Relaxed structures from a DFT study of atomic H adsorbed on Ir(111) precovered with 7.8 NH per nm²

They can include metastable forms and reference structures, such as a clean host or a free molecule. Learned potentials proposed many of the starting structures, and made any amorphous part.

A slab (H8Ir96N8), relaxed in rev-vdW-DF2 with the first 64 atoms held:
112
Lattice="10.9144 0 0 -5.4572 9.4522 0 0 0 27.5" pbc="T T F"
Ir 1.364 0.788 6
Ir 4.093 0.788 6
Ir 6.822 0.788 6
Ir 9.55 0.788 6
Ir 0 3.151 6
Ir 2.729 3.151 6
Ir 5.457 3.151 6
Ir 8.186 3.151 6
Ir -1.364 5.514 6
Ir 1.364 5.514 6
Ir 4.093 5.514 6
Ir 6.822 5.514 6
Ir -2.729 7.877 6
Ir 0 7.877 6
Ir 2.729 7.877 6
Ir 5.457 7.877 6
Ir 0 0 8.228
Ir 2.729 0 8.228
Ir 5.457 0 8.228
Ir 8.186 0 8.228
Ir -1.364 2.363 8.228
Ir 1.364 2.363 8.228
Ir 4.093 2.363 8.228
Ir 6.822 2.363 8.228
Ir -2.729 4.726 8.228
Ir 0 4.726 8.228
Ir 2.729 4.726 8.228
Ir 5.457 4.726 8.228
Ir -4.093 7.089 8.228
Ir -1.364 7.089 8.228
Ir 1.364 7.089 8.228
Ir 4.093 7.089 8.228
Ir 0 1.575 10.456
Ir 2.729 1.575 10.456
Ir 5.457 1.575 10.456
Ir 8.186 1.575 10.456
Ir -1.364 3.938 10.456
Ir 1.364 3.938 10.456
Ir 4.093 3.938 10.456
Ir 6.822 3.938 10.456
Ir -2.729 6.301 10.456
Ir 0 6.301 10.456
Ir 2.729 6.301 10.456
Ir 5.457 6.301 10.456
Ir -4.093 8.665 10.456
Ir -1.364 8.665 10.456
Ir 1.364 8.665 10.456
Ir 4.093 8.665 10.456
Ir 1.364 0.788 12.684
Ir 4.093 0.788 12.684
Ir 6.822 0.788 12.684
Ir 9.55 0.788 12.684
Ir 0 3.151 12.684
Ir 2.729 3.151 12.684
Ir 5.457 3.151 12.684
Ir 8.186 3.151 12.684
Ir -1.364 5.514 12.684
Ir 1.364 5.514 12.684
Ir 4.093 5.514 12.684
Ir 6.822 5.514 12.684
Ir -2.729 7.877 12.684
Ir 0 7.877 12.684
Ir 2.729 7.877 12.684
Ir 5.457 7.877 12.684
Ir 5.452 0.007 14.899
Ir 10.909 0.007 14.899
Ir 4.09 2.35 14.909
Ir 9.547 2.35 14.909
Ir 1.368 2.383 14.913
Ir 6.825 2.383 14.913
Ir -0.006 4.736 14.894
Ir 2.726 4.72 14.942
Ir 5.452 4.737 14.894
Ir 8.183 4.72 14.942
Ir -4.086 7.076 14.921
Ir -1.361 7.075 14.891
Ir 1.371 7.076 14.921
Ir 4.096 7.075 14.891
Ir -2.718 9.449 14.877
Ir 2.74 9.449 14.877
Ir -1.377 3.87 17.11
Ir 4.08 3.87 17.11
Ir -4.073 8.698 17.063
Ir -1.362 8.652 17.098
Ir 1.384 8.698 17.063
Ir 4.096 8.652 17.098
Ir 2.733 1.555 17.156
Ir 8.19 1.555 17.155
Ir -2.675 6.309 17.196
Ir -0.001 6.33 17.222
Ir 2.783 6.309 17.196
Ir 5.456 6.33 17.222
Ir -0.062 1.497 17.281
Ir 5.395 1.497 17.281
Ir 1.402 3.915 17.276
Ir 6.86 3.915 17.276
N 1.417 0.709 18.443
N 6.874 0.709 18.443
N -0.062 3.136 18.444
N 5.395 3.136 18.444
N 1.405 5.554 18.448
N 6.862 5.553 18.448
N -1.359 7.176 18.472
N 4.099 7.175 18.472
H 1.418 0.694 19.466
H 6.875 0.695 19.466
H -0.076 3.136 19.469
H 5.381 3.136 19.469
H 1.419 5.588 19.474
H 6.877 5.588 19.474
H -1.376 7.158 19.498
H 4.081 7.158 19.498

A slab (H8Ir96N8), relaxed in rev-vdW-DF2 with the first 64 atoms held:
112
Lattice="10.9144 0 0 -5.4572 9.4522 0 0 0 27.5" pbc="T T F"
Ir 1.364 0.788 6
Ir 4.093 0.788 6
Ir 6.822 0.788 6
Ir 9.55 0.788 6
Ir 0 3.151 6
Ir 2.729 3.151 6
Ir 5.457 3.151 6
Ir 8.186 3.151 6
Ir -1.364 5.514 6
Ir 1.364 5.514 6
Ir 4.093 5.514 6
Ir 6.822 5.514 6
Ir -2.729 7.877 6
Ir 0 7.877 6
Ir 2.729 7.877 6
Ir 5.457 7.877 6
Ir 0 0 8.228
Ir 2.729 0 8.228
Ir 5.457 0 8.228
Ir 8.186 0 8.228
Ir -1.364 2.363 8.228
Ir 1.364 2.363 8.228
Ir 4.093 2.363 8.228
Ir 6.822 2.363 8.228
Ir -2.729 4.726 8.228
Ir 0 4.726 8.228
Ir 2.729 4.726 8.228
Ir 5.457 4.726 8.228
Ir -4.093 7.089 8.228
Ir -1.364 7.089 8.228
Ir 1.364 7.089 8.228
Ir 4.093 7.089 8.228
Ir 0 1.575 10.456
Ir 2.729 1.575 10.456
Ir 5.457 1.575 10.456
Ir 8.186 1.575 10.456
Ir -1.364 3.938 10.456
Ir 1.364 3.938 10.456
Ir 4.093 3.938 10.456
Ir 6.822 3.938 10.456
Ir -2.729 6.301 10.456
Ir 0 6.301 10.456
Ir 2.729 6.301 10.456
Ir 5.457 6.301 10.456
Ir -4.093 8.665 10.456
Ir -1.364 8.665 10.456
Ir 1.364 8.665 10.456
Ir 4.093 8.665 10.456
Ir 1.364 0.788 12.684
Ir 4.093 0.788 12.684
Ir 6.822 0.788 12.684
Ir 9.55 0.788 12.684
Ir 0 3.151 12.684
Ir 2.729 3.151 12.684
Ir 5.457 3.151 12.684
Ir 8.186 3.151 12.684
Ir -1.364 5.514 12.684
Ir 1.364 5.514 12.684
Ir 4.093 5.514 12.684
Ir 6.822 5.514 12.684
Ir -2.729 7.877 12.684
Ir 0 7.877 12.684
Ir 2.729 7.877 12.684
Ir 5.457 7.877 12.684
Ir 2.741 0.009 14.917
Ir 5.472 0.005 14.912
Ir 8.171 0 14.897
Ir 4.09 2.349 14.896
Ir -1.35 2.368 14.912
Ir 1.35 2.363 14.897
Ir 6.834 2.372 14.917
Ir 0.012 4.735 14.917
Ir 2.743 4.731 14.912
Ir 5.443 4.726 14.897
Ir 8.182 4.712 14.897
Ir -4.078 7.094 14.912
Ir -1.379 7.089 14.897
Ir 1.361 7.075 14.896
Ir 4.105 7.098 14.917
Ir 5.454 9.438 14.897
Ir 5.487 1.556 17.114
Ir 8.201 1.599 17.111
Ir -1.335 3.919 17.113
Ir 1.379 3.962 17.112
Ir 2.758 6.282 17.113
Ir 5.472 6.325 17.111
Ir -4.064 8.645 17.114
Ir -1.35 8.688 17.112
Ir 2.788 1.545 17.245
Ir 0.018 1.634 17.246
Ir 6.88 3.908 17.246
Ir 4.111 3.997 17.246
Ir 0.059 6.271 17.245
Ir -2.711 6.36 17.246
Ir 4.152 8.634 17.245
Ir 1.382 8.723 17.246
N 1.401 0.707 18.432
N 9.514 0.843 18.431
N 5.493 3.069 18.432
N 2.693 3.205 18.431
N -1.327 5.432 18.432
N 6.785 5.569 18.431
N 2.765 7.795 18.432
N -0.036 7.932 18.431
H 1.392 0.707 19.457
H 9.499 0.846 19.456
H 5.483 3.069 19.457
H 2.678 3.209 19.456
H -1.338 5.433 19.457
H 6.771 5.571 19.455
H 2.755 7.796 19.457
H -0.051 7.935 19.456

A slab (H8Ir96N8), relaxed in rev-vdW-DF2 with the first 64 atoms held:
112
Lattice="10.9144 0 0 -5.4572 9.4522 0 0 0 27.5" pbc="T T F"
Ir 1.364 0.788 6
Ir 4.093 0.788 6
Ir 6.822 0.788 6
Ir 9.55 0.788 6
Ir 0 3.151 6
Ir 2.729 3.151 6
Ir 5.457 3.151 6
Ir 8.186 3.151 6
Ir -1.364 5.514 6
Ir 1.364 5.514 6
Ir 4.093 5.514 6
Ir 6.822 5.514 6
Ir -2.729 7.877 6
Ir 0 7.877 6
Ir 2.729 7.877 6
Ir 5.457 7.877 6
Ir 0 0 8.228
Ir 2.729 0 8.228
Ir 5.457 0 8.228
Ir 8.186 0 8.228
Ir -1.364 2.363 8.228
Ir 1.364 2.363 8.228
Ir 4.093 2.363 8.228
Ir 6.822 2.363 8.228
Ir -2.729 4.726 8.228
Ir 0 4.726 8.228
Ir 2.729 4.726 8.228
Ir 5.457 4.726 8.228
Ir -4.093 7.089 8.228
Ir -1.364 7.089 8.228
Ir 1.364 7.089 8.228
Ir 4.093 7.089 8.228
Ir 0 1.575 10.456
Ir 2.729 1.575 10.456
Ir 5.457 1.575 10.456
Ir 8.186 1.575 10.456
Ir -1.364 3.938 10.456
Ir 1.364 3.938 10.456
Ir 4.093 3.938 10.456
Ir 6.822 3.938 10.456
Ir -2.729 6.301 10.456
Ir 0 6.301 10.456
Ir 2.729 6.301 10.456
Ir 5.457 6.301 10.456
Ir -4.093 8.665 10.456
Ir -1.364 8.665 10.456
Ir 1.364 8.665 10.456
Ir 4.093 8.665 10.456
Ir 1.364 0.788 12.684
Ir 4.093 0.788 12.684
Ir 6.822 0.788 12.684
Ir 9.55 0.788 12.684
Ir 0 3.151 12.684
Ir 2.729 3.151 12.684
Ir 5.457 3.151 12.684
Ir 8.186 3.151 12.684
Ir -1.364 5.514 12.684
Ir 1.364 5.514 12.684
Ir 4.093 5.514 12.684
Ir 6.822 5.514 12.684
Ir -2.729 7.877 12.684
Ir 0 7.877 12.684
Ir 2.729 7.877 12.684
Ir 5.457 7.877 12.684
Ir 2.741 0.009 14.924
Ir 8.183 0.002 14.908
Ir -1.347 2.367 14.899
Ir 1.371 2.377 14.884
Ir 4.094 2.351 14.914
Ir 6.815 2.368 14.907
Ir -2.717 4.732 14.918
Ir -0.001 4.716 14.884
Ir 2.729 4.732 14.914
Ir 5.465 4.709 14.916
Ir -4.09 7.102 14.894
Ir -1.371 7.092 14.945
Ir 1.357 7.094 14.915
Ir 4.107 7.08 14.881
Ir -0.001 9.44 14.886
Ir 5.461 9.437 14.913
Ir -0.016 1.524 17.1
Ir 5.469 1.555 17.104
Ir 8.23 1.586 17.073
Ir 4.096 3.96 17.108
Ir 0.001 6.254 17.085
Ir 2.78 6.331 17.106
Ir 5.442 6.279 17.115
Ir 4.094 8.649 17.122
Ir -1.309 3.918 17.243
Ir -2.73 6.277 17.221
Ir -4.159 8.65 17.248
Ir -1.289 8.685 17.21
Ir 1.38 8.665 17.248
Ir 2.743 1.601 17.264
Ir 6.751 3.862 17.258
Ir 1.38 3.986 17.251
N 1.283 0.814 18.448
N 8.199 3.051 18.442
N 6.743 5.497 18.429
N -2.683 7.882 18.416
N 5.493 0.09 18.491
N 2.816 3.228 18.466
N 0.012 4.812 18.501
N 2.794 7.843 18.453
H -2.687 7.888 19.442
H 5.484 0.084 19.517
H 1.26 0.818 19.473
H 8.2 3.03 19.466
H 2.822 3.245 19.491
H 0.012 4.813 19.528
H 6.734 5.518 19.454
H 2.816 7.842 19.476

A slab (H8Ir96N8), relaxed in rev-vdW-DF2 with the first 64 atoms held:
112
Lattice="10.9144 0 0 -5.4572 9.4522 0 0 0 27.5" pbc="T T F"
Ir 1.364 0.788 6
Ir 4.093 0.788 6
Ir 6.822 0.788 6
Ir 9.55 0.788 6
Ir 0 3.151 6
Ir 2.729 3.151 6
Ir 5.457 3.151 6
Ir 8.186 3.151 6
Ir -1.364 5.514 6
Ir 1.364 5.514 6
Ir 4.093 5.514 6
Ir 6.822 5.514 6
Ir -2.729 7.877 6
Ir 0 7.877 6
Ir 2.729 7.877 6
Ir 5.457 7.877 6
Ir 0 0 8.228
Ir 2.729 0 8.228
Ir 5.457 0 8.228
Ir 8.186 0 8.228
Ir -1.364 2.363 8.228
Ir 1.364 2.363 8.228
Ir 4.093 2.363 8.228
Ir 6.822 2.363 8.228
Ir -2.729 4.726 8.228
Ir 0 4.726 8.228
Ir 2.729 4.726 8.228
Ir 5.457 4.726 8.228
Ir -4.093 7.089 8.228
Ir -1.364 7.089 8.228
Ir 1.364 7.089 8.228
Ir 4.093 7.089 8.228
Ir 0 1.575 10.456
Ir 2.729 1.575 10.456
Ir 5.457 1.575 10.456
Ir 8.186 1.575 10.456
Ir -1.364 3.938 10.456
Ir 1.364 3.938 10.456
Ir 4.093 3.938 10.456
Ir 6.822 3.938 10.456
Ir -2.729 6.301 10.456
Ir 0 6.301 10.456
Ir 2.729 6.301 10.456
Ir 5.457 6.301 10.456
Ir -4.093 8.665 10.456
Ir -1.364 8.665 10.456
Ir 1.364 8.665 10.456
Ir 4.093 8.665 10.456
Ir 1.364 0.788 12.684
Ir 4.093 0.788 12.684
Ir 6.822 0.788 12.684
Ir 9.55 0.788 12.684
Ir 0 3.151 12.684
Ir 2.729 3.151 12.684
Ir 5.457 3.151 12.684
Ir 8.186 3.151 12.684
Ir -1.364 5.514 12.684
Ir 1.364 5.514 12.684
Ir 4.093 5.514 12.684
Ir 6.822 5.514 12.684
Ir -2.729 7.877 12.684
Ir 0 7.877 12.684
Ir 2.729 7.877 12.684
Ir 5.457 7.877 12.684
Ir 2.742 0.009 14.903
Ir 8.177 0.008 14.913
Ir -1.364 2.376 14.891
Ir 1.359 2.365 14.901
Ir 4.111 2.373 14.917
Ir 6.828 2.367 14.928
Ir -2.727 4.736 14.92
Ir -0.004 4.711 14.886
Ir 2.723 4.721 14.892
Ir 5.459 4.709 14.932
Ir -1.358 7.082 14.935
Ir 1.365 7.09 14.919
Ir 4.101 7.09 14.903
Ir 6.815 7.081 14.893
Ir -5.439 9.444 14.886
Ir -0.007 9.449 14.866
Ir 0.03 1.516 17.125
Ir 5.475 1.546 17.11
Ir 2.704 1.583 17.087
Ir 0.061 6.263 17.093
Ir 2.729 6.376 17.118
Ir 1.364 8.633 17.13
Ir -4.067 8.688 17.118
Ir 4.122 8.658 17.108
Ir 8.208 1.518 17.227
Ir 1.339 3.907 17.247
Ir 6.789 3.87 17.228
Ir -1.319 3.958 17.235
Ir -2.675 6.351 17.228
Ir 5.418 6.377 17.209
Ir -1.323 8.701 17.213
Ir 4.114 3.902 17.284
N 9.632 0.708 18.436
N 8.201 3.117 18.442
N 6.816 5.519 18.378
N 4.019 5.586 18.431
N -2.726 7.966 18.448
N 5.538 0.037 18.453
N 2.715 3.041 18.466
N 0.025 4.811 18.498
H 6.795 5.519 19.404
H 5.533 0.025 19.477
H 9.611 0.694 19.459
H 2.693 3.016 19.49
H 8.196 3.107 19.468
H 0.031 4.817 19.524
H 4.031 5.619 19.456
H -2.724 7.97 19.473

A slab (H9Ir96N8), relaxed in rev-vdW-DF2 with the first 64 atoms held:
113
Lattice="10.9144 0 0 -5.4572 9.4522 0 0 0 27.5" pbc="T T F"
Ir 1.364 0.788 6
Ir 4.093 0.788 6
Ir 6.822 0.788 6
Ir 9.55 0.788 6
Ir 0 3.151 6
Ir 2.729 3.151 6
Ir 5.457 3.151 6
Ir 8.186 3.151 6
Ir -1.364 5.514 6
Ir 1.364 5.514 6
Ir 4.093 5.514 6
Ir 6.822 5.514 6
Ir -2.729 7.877 6
Ir 0 7.877 6
Ir 2.729 7.877 6
Ir 5.457 7.877 6
Ir 0 0 8.228
Ir 2.729 0 8.228
Ir 5.457 0 8.228
Ir 8.186 0 8.228
Ir -1.364 2.363 8.228
Ir 1.364 2.363 8.228
Ir 4.093 2.363 8.228
Ir 6.822 2.363 8.228
Ir -2.729 4.726 8.228
Ir 0 4.726 8.228
Ir 2.729 4.726 8.228
Ir 5.457 4.726 8.228
Ir -4.093 7.089 8.228
Ir -1.364 7.089 8.228
Ir 1.364 7.089 8.228
Ir 4.093 7.089 8.228
Ir 0 1.575 10.456
Ir 2.729 1.575 10.456
Ir 5.457 1.575 10.456
Ir 8.186 1.575 10.456
Ir -1.364 3.938 10.456
Ir 1.364 3.938 10.456
Ir 4.093 3.938 10.456
Ir 6.822 3.938 10.456
Ir -2.729 6.301 10.456
Ir 0 6.301 10.456
Ir 2.729 6.301 10.456
Ir 5.457 6.301 10.456
Ir -4.093 8.665 10.456
Ir -1.364 8.665 10.456
Ir 1.364 8.665 10.456
Ir 4.093 8.665 10.456
Ir 1.364 0.788 12.684
Ir 4.093 0.788 12.684
Ir 6.822 0.788 12.684
Ir 9.55 0.788 12.684
Ir 0 3.151 12.684
Ir 2.729 3.151 12.684
Ir 5.457 3.151 12.684
Ir 8.186 3.151 12.684
Ir -1.364 5.514 12.684
Ir 1.364 5.514 12.684
Ir 4.093 5.514 12.684
Ir 6.822 5.514 12.684
Ir -2.729 7.877 12.684
Ir 0 7.877 12.684
Ir 2.729 7.877 12.684
Ir 5.457 7.877 12.684
Ir 2.738 0.002 14.911
Ir 5.46 0.016 14.887
Ir 10.908 0.001 14.898
Ir 9.55 2.346 14.886
Ir 1.372 2.355 14.93
Ir 4.096 2.365 14.911
Ir 6.823 2.359 14.932
Ir -2.722 4.72 14.874
Ir -0.004 4.734 14.898
Ir 2.736 4.725 14.879
Ir 5.448 4.72 14.886
Ir -1.36 7.077 14.898
Ir 1.381 7.104 14.929
Ir 4.089 7.08 14.931
Ir 6.806 7.101 14.921
Ir 2.721 9.448 14.938
Ir -1.36 3.934 17.088
Ir 1.361 3.966 17.069
Ir 6.846 3.986 17.098
Ir -2.727 6.311 17.105
Ir -1.372 8.617 17.091
Ir 4.101 8.646 17.138
Ir -4.074 8.671 17.11
Ir 0 1.589 17.231
Ir 2.745 1.563 17.217
Ir 5.451 1.62 17.226
Ir 8.236 1.611 17.195
Ir 4.101 3.911 17.212
Ir -0.092 6.252 17.238
Ir 2.727 6.343 17.253
Ir 5.523 6.385 17.264
Ir 1.39 8.658 17.263
N 6.865 0.839 18.441
N 1.322 5.44 18.427
N 4.131 5.527 18.429
N 6.926 5.502 18.444
N -0.081 7.877 18.432
N 1.366 0.724 18.451
N 4.076 2.363 18.503
N -1.352 2.458 18.467
H 4.13 8.707 18.749
H 1.371 0.731 19.476
H 6.883 0.866 19.467
H -1.368 2.427 19.492
H 4.071 2.359 19.53
H 1.314 5.446 19.452
H 4.134 5.514 19.456
H 6.941 5.532 19.468
H -0.1 7.862 19.457

A slab (H9Ir96N8), relaxed in rev-vdW-DF2 with the first 64 atoms held:
113
Lattice="10.9144 0 0 -5.4572 9.4522 0 0 0 27.5" pbc="T T F"
Ir 1.364 0.788 6
Ir 4.093 0.788 6
Ir 6.822 0.788 6
Ir 9.55 0.788 6
Ir 0 3.151 6
Ir 2.729 3.151 6
Ir 5.457 3.151 6
Ir 8.186 3.151 6
Ir -1.364 5.514 6
Ir 1.364 5.514 6
Ir 4.093 5.514 6
Ir 6.822 5.514 6
Ir -2.729 7.877 6
Ir 0 7.877 6
Ir 2.729 7.877 6
Ir 5.457 7.877 6
Ir 0 0 8.228
Ir 2.729 0 8.228
Ir 5.457 0 8.228
Ir 8.186 0 8.228
Ir -1.364 2.363 8.228
Ir 1.364 2.363 8.228
Ir 4.093 2.363 8.228
Ir 6.822 2.363 8.228
Ir -2.729 4.726 8.228
Ir 0 4.726 8.228
Ir 2.729 4.726 8.228
Ir 5.457 4.726 8.228
Ir -4.093 7.089 8.228
Ir -1.364 7.089 8.228
Ir 1.364 7.089 8.228
Ir 4.093 7.089 8.228
Ir 0 1.575 10.456
Ir 2.729 1.575 10.456
Ir 5.457 1.575 10.456
Ir 8.186 1.575 10.456
Ir -1.364 3.938 10.456
Ir 1.364 3.938 10.456
Ir 4.093 3.938 10.456
Ir 6.822 3.938 10.456
Ir -2.729 6.301 10.456
Ir 0 6.301 10.456
Ir 2.729 6.301 10.456
Ir 5.457 6.301 10.456
Ir -4.093 8.665 10.456
Ir -1.364 8.665 10.456
Ir 1.364 8.665 10.456
Ir 4.093 8.665 10.456
Ir 1.364 0.788 12.684
Ir 4.093 0.788 12.684
Ir 6.822 0.788 12.684
Ir 9.55 0.788 12.684
Ir 0 3.151 12.684
Ir 2.729 3.151 12.684
Ir 5.457 3.151 12.684
Ir 8.186 3.151 12.684
Ir -1.364 5.514 12.684
Ir 1.364 5.514 12.684
Ir 4.093 5.514 12.684
Ir 6.822 5.514 12.684
Ir -2.729 7.877 12.684
Ir 0 7.877 12.684
Ir 2.729 7.877 12.684
Ir 5.457 7.877 12.684
Ir 2.735 0.014 14.902
Ir 8.189 0.018 14.903
Ir 1.359 2.375 14.893
Ir 4.092 2.36 14.924
Ir 6.811 2.366 14.873
Ir 9.546 2.362 14.937
Ir -2.72 4.729 14.911
Ir 0.004 4.713 14.889
Ir 2.728 4.728 14.913
Ir 5.465 4.707 14.923
Ir -1.342 7.083 14.888
Ir 1.376 7.089 14.932
Ir 4.099 7.093 14.866
Ir 6.817 7.09 14.903
Ir -0.001 9.437 14.917
Ir 5.455 9.438 14.91
Ir -0.018 1.524 17.11
Ir 5.431 1.544 17.116
Ir -2.707 6.328 17.107
Ir 0.015 6.287 17.102
Ir 5.48 6.302 17.129
Ir -1.353 8.647 17.137
Ir 2.76 1.533 17.243
Ir -1.317 3.943 17.205
Ir 4.184 3.884 17.229
Ir 6.841 3.914 17.154
Ir 1.345 3.952 17.211
Ir 2.74 6.303 17.215
Ir 1.293 8.621 17.246
Ir 4.102 8.679 17.151
Ir 8.225 1.563 17.266
Ir -4.156 8.599 17.256
H 6.879 5.506 18.143
N 1.298 0.776 18.43
N 6.747 0.793 18.433
N 2.753 3.141 18.429
N 4.166 5.51 18.418
N -2.663 7.841 18.438
N 2.758 7.902 18.432
N 8.211 3.183 18.453
N 0.001 4.809 18.481
H 4.169 5.507 19.443
H 1.308 0.776 19.456
H 6.732 0.787 19.458
H 2.761 3.142 19.456
H 8.233 3.204 19.478
H -0.016 4.793 19.507
H -2.683 7.823 19.461
H 2.745 7.886 19.458

A slab (H9Ir96N8), relaxed in rev-vdW-DF2 with the first 64 atoms held:
113
Lattice="10.9144 0 0 -5.4572 9.4522 0 0 0 27.5" pbc="T T F"
Ir 1.364 0.788 6
Ir 4.093 0.788 6
Ir 6.822 0.788 6
Ir 9.55 0.788 6
Ir 0 3.151 6
Ir 2.729 3.151 6
Ir 5.457 3.151 6
Ir 8.186 3.151 6
Ir -1.364 5.514 6
Ir 1.364 5.514 6
Ir 4.093 5.514 6
Ir 6.822 5.514 6
Ir -2.729 7.877 6
Ir 0 7.877 6
Ir 2.729 7.877 6
Ir 5.457 7.877 6
Ir 0 0 8.228
Ir 2.729 0 8.228
Ir 5.457 0 8.228
Ir 8.186 0 8.228
Ir -1.364 2.363 8.228
Ir 1.364 2.363 8.228
Ir 4.093 2.363 8.228
Ir 6.822 2.363 8.228
Ir -2.729 4.726 8.228
Ir 0 4.726 8.228
Ir 2.729 4.726 8.228
Ir 5.457 4.726 8.228
Ir -4.093 7.089 8.228
Ir -1.364 7.089 8.228
Ir 1.364 7.089 8.228
Ir 4.093 7.089 8.228
Ir 0 1.575 10.456
Ir 2.729 1.575 10.456
Ir 5.457 1.575 10.456
Ir 8.186 1.575 10.456
Ir -1.364 3.938 10.456
Ir 1.364 3.938 10.456
Ir 4.093 3.938 10.456
Ir 6.822 3.938 10.456
Ir -2.729 6.301 10.456
Ir 0 6.301 10.456
Ir 2.729 6.301 10.456
Ir 5.457 6.301 10.456
Ir -4.093 8.665 10.456
Ir -1.364 8.665 10.456
Ir 1.364 8.665 10.456
Ir 4.093 8.665 10.456
Ir 1.364 0.788 12.684
Ir 4.093 0.788 12.684
Ir 6.822 0.788 12.684
Ir 9.55 0.788 12.684
Ir 0 3.151 12.684
Ir 2.729 3.151 12.684
Ir 5.457 3.151 12.684
Ir 8.186 3.151 12.684
Ir -1.364 5.514 12.684
Ir 1.364 5.514 12.684
Ir 4.093 5.514 12.684
Ir 6.822 5.514 12.684
Ir -2.729 7.877 12.684
Ir 0 7.877 12.684
Ir 2.729 7.877 12.684
Ir 5.457 7.877 12.684
Ir 5.461 0.002 14.921
Ir 8.191 0.007 14.872
Ir 10.903 0 14.922
Ir -1.361 2.364 14.938
Ir 1.368 2.364 14.874
Ir 4.093 2.353 14.915
Ir 6.825 2.379 14.912
Ir 0.003 4.725 14.867
Ir 2.729 4.721 14.932
Ir 5.452 4.726 14.875
Ir 8.187 4.707 14.925
Ir -4.088 7.08 14.919
Ir -1.376 7.088 14.904
Ir 1.366 7.088 14.908
Ir 4.107 7.084 14.902
Ir -2.725 9.445 14.88
Ir 2.724 1.534 17.126
Ir 1.365 3.92 17.129
Ir 0 6.309 17.095
Ir -4.101 8.661 17.095
Ir -1.377 8.651 17.143
Ir 4.099 8.654 17.134
Ir 5.394 1.512 17.204
Ir 8.201 1.58 17.152
Ir 4.005 3.844 17.22
Ir 2.615 6.271 17.204
Ir 5.479 6.344 17.219
Ir -2.724 6.373 17.199
Ir 1.32 8.619 17.209
Ir -0.056 1.499 17.286
Ir -1.388 3.88 17.263
Ir 6.845 3.921 17.269
N 1.422 0.708 18.434
N 6.84 0.78 18.399
N 0.063 3.144 18.448
N 5.408 3.086 18.433
N 4.039 5.495 18.362
N -1.31 5.57 18.402
N 2.749 7.881 18.417
N 6.854 5.57 18.45
H -1.393 8.65 18.753
H 6.786 0.748 19.423
H 4.034 5.493 19.388
H -1.318 5.614 19.426
H 2.701 7.86 19.441
H 1.443 0.674 19.457
H 0.058 3.144 19.473
H 5.374 3.063 19.459
H 6.869 5.605 19.476

A slab (H9Ir96N8), relaxed in rev-vdW-DF2 with the first 64 atoms held:
113
Lattice="10.9144 0 0 -5.4572 9.4522 0 0 0 27.5" pbc="T T F"
Ir 1.364 0.788 6
Ir 4.093 0.788 6
Ir 6.822 0.788 6
Ir 9.55 0.788 6
Ir 0 3.151 6
Ir 2.729 3.151 6
Ir 5.457 3.151 6
Ir 8.186 3.151 6
Ir -1.364 5.514 6
Ir 1.364 5.514 6
Ir 4.093 5.514 6
Ir 6.822 5.514 6
Ir -2.729 7.877 6
Ir 0 7.877 6
Ir 2.729 7.877 6
Ir 5.457 7.877 6
Ir 0 0 8.228
Ir 2.729 0 8.228
Ir 5.457 0 8.228
Ir 8.186 0 8.228
Ir -1.364 2.363 8.228
Ir 1.364 2.363 8.228
Ir 4.093 2.363 8.228
Ir 6.822 2.363 8.228
Ir -2.729 4.726 8.228
Ir 0 4.726 8.228
Ir 2.729 4.726 8.228
Ir 5.457 4.726 8.228
Ir -4.093 7.089 8.228
Ir -1.364 7.089 8.228
Ir 1.364 7.089 8.228
Ir 4.093 7.089 8.228
Ir 0 1.575 10.456
Ir 2.729 1.575 10.456
Ir 5.457 1.575 10.456
Ir 8.186 1.575 10.456
Ir -1.364 3.938 10.456
Ir 1.364 3.938 10.456
Ir 4.093 3.938 10.456
Ir 6.822 3.938 10.456
Ir -2.729 6.301 10.456
Ir 0 6.301 10.456
Ir 2.729 6.301 10.456
Ir 5.457 6.301 10.456
Ir -4.093 8.665 10.456
Ir -1.364 8.665 10.456
Ir 1.364 8.665 10.456
Ir 4.093 8.665 10.456
Ir 1.364 0.788 12.684
Ir 4.093 0.788 12.684
Ir 6.822 0.788 12.684
Ir 9.55 0.788 12.684
Ir 0 3.151 12.684
Ir 2.729 3.151 12.684
Ir 5.457 3.151 12.684
Ir 8.186 3.151 12.684
Ir -1.364 5.514 12.684
Ir 1.364 5.514 12.684
Ir 4.093 5.514 12.684
Ir 6.822 5.514 12.684
Ir -2.729 7.877 12.684
Ir 0 7.877 12.684
Ir 2.729 7.877 12.684
Ir 5.457 7.877 12.684
Ir 0.002 0.019 14.908
Ir 5.462 0.021 14.909
Ir -1.371 2.377 14.893
Ir 1.361 2.362 14.935
Ir 4.088 2.379 14.889
Ir 6.817 2.362 14.941
Ir 0.01 4.724 14.919
Ir 2.732 4.724 14.901
Ir 5.458 4.725 14.92
Ir 8.19 4.716 14.889
Ir -4.081 7.087 14.877
Ir -1.371 7.1 14.9
Ir 1.377 7.084 14.883
Ir 4.079 7.092 14.916
Ir -2.732 9.443 14.904
Ir 2.722 9.439 14.905
Ir 2.714 1.514 17.101
Ir 8.169 1.525 17.107
Ir -2.722 6.297 17.098
Ir 0.02 6.342 17.071
Ir 5.484 6.339 17.075
Ir 1.356 8.664 17.143
Ir 1.402 3.941 17.166
Ir -1.366 3.977 17.217
Ir 4.106 3.956 17.192
Ir 6.882 3.958 17.194
Ir 4.073 8.631 17.239
Ir -4.072 8.653 17.151
Ir 0.031 1.551 17.277
Ir 5.497 1.557 17.273
Ir 2.739 6.335 17.304
Ir -1.43 8.601 17.27
N 4.028 0.785 18.441
N 9.477 0.792 18.446
N 0.037 3.194 18.44
N 5.505 3.194 18.441
N 0.032 7.819 18.437
N 5.53 7.821 18.434
N 2.736 4.691 18.453
N -2.719 4.821 18.473
H 2.708 7.075 18.721
H 4.013 0.777 19.466
H 9.474 0.769 19.471
H 0.06 3.229 19.465
H 5.511 3.228 19.466
H 2.72 4.665 19.477
H -2.735 4.799 19.499
H 0.037 7.809 19.461
H 5.504 7.823 19.458
